Relaxed structures: Cu(111) on Ti-ended PbTiO3(100) (tetragonal perovskite structure)

The metal film is strained to fit the substrate, and the learned potential PET-MAD placed it. DFT then relaxed the substrate's upper half and the film's two nearest planes, with the rest of the film rigid.

The substrate's slab alone (18 O, 6 Pb and 6 Ti atoms), relaxed in r2SCAN+rVV10:
30
Lattice="0 4.215 0 -7.7487 0 0 0 0 29.1499" pbc="T T F"
O -5.811 2.619 5.501
O -1.937 2.619 5.501
Pb -3.878 3.999 5.5
Pb -0.003 3.999 5.5
O -5.81 0.454 7.339
O -1.935 0.454 7.339
Ti -5.812 2.232 7.343
Ti -1.937 2.232 7.343
O -3.874 2.63 7.377
O 0 2.63 7.377
O -5.812 2.609 9.332
O -1.937 2.609 9.332
Pb -3.874 4.192 9.332
Pb 0 4.192 9.332
Ti -5.811 2.258 11.228
Ti -1.937 2.258 11.228
O -5.811 0.498 11.259
O -1.937 0.498 11.259
O -3.874 2.619 11.263
O 0 2.619 11.263
O -5.811 2.589 13.215
O -1.937 2.589 13.215
Pb -3.874 0.068 13.357
Pb 0 0.068 13.357
Ti -5.811 2.282 15.017
Ti -1.937 2.282 15.017
O -5.811 0.527 15.071
O -1.937 0.527 15.071
O -3.874 2.6 15.217
O 0 2.6 15.217

The strained film alone (24 Cu atoms), relaxed in r2SCAN+rVV10:
24
Lattice="0 4.215 0 -7.7487 0 0 0 0 29.1499" pbc="T T F"
Cu -6.525 0.122 17.544
Cu -3.942 0.122 17.544
Cu -1.359 0.122 17.544
Cu -5.233 2.23 17.544
Cu -2.651 2.23 17.544
Cu -0.068 2.23 17.544
Cu -6.527 1.604 19.588
Cu -3.944 1.604 19.588
Cu -1.361 1.604 19.588
Cu -5.235 3.711 19.588
Cu -2.652 3.711 19.588
Cu -0.069 3.711 19.588
Cu -5.236 0.968 21.643
Cu -2.653 0.968 21.643
Cu -0.07 0.968 21.643
Cu -6.527 3.075 21.643
Cu -3.944 3.075 21.643
Cu -1.361 3.075 21.643
Cu -6.527 0.266 23.699
Cu -3.944 0.266 23.699
Cu -1.361 0.266 23.699
Cu -5.236 2.373 23.699
Cu -2.653 2.373 23.699
Cu -0.07 2.373 23.699
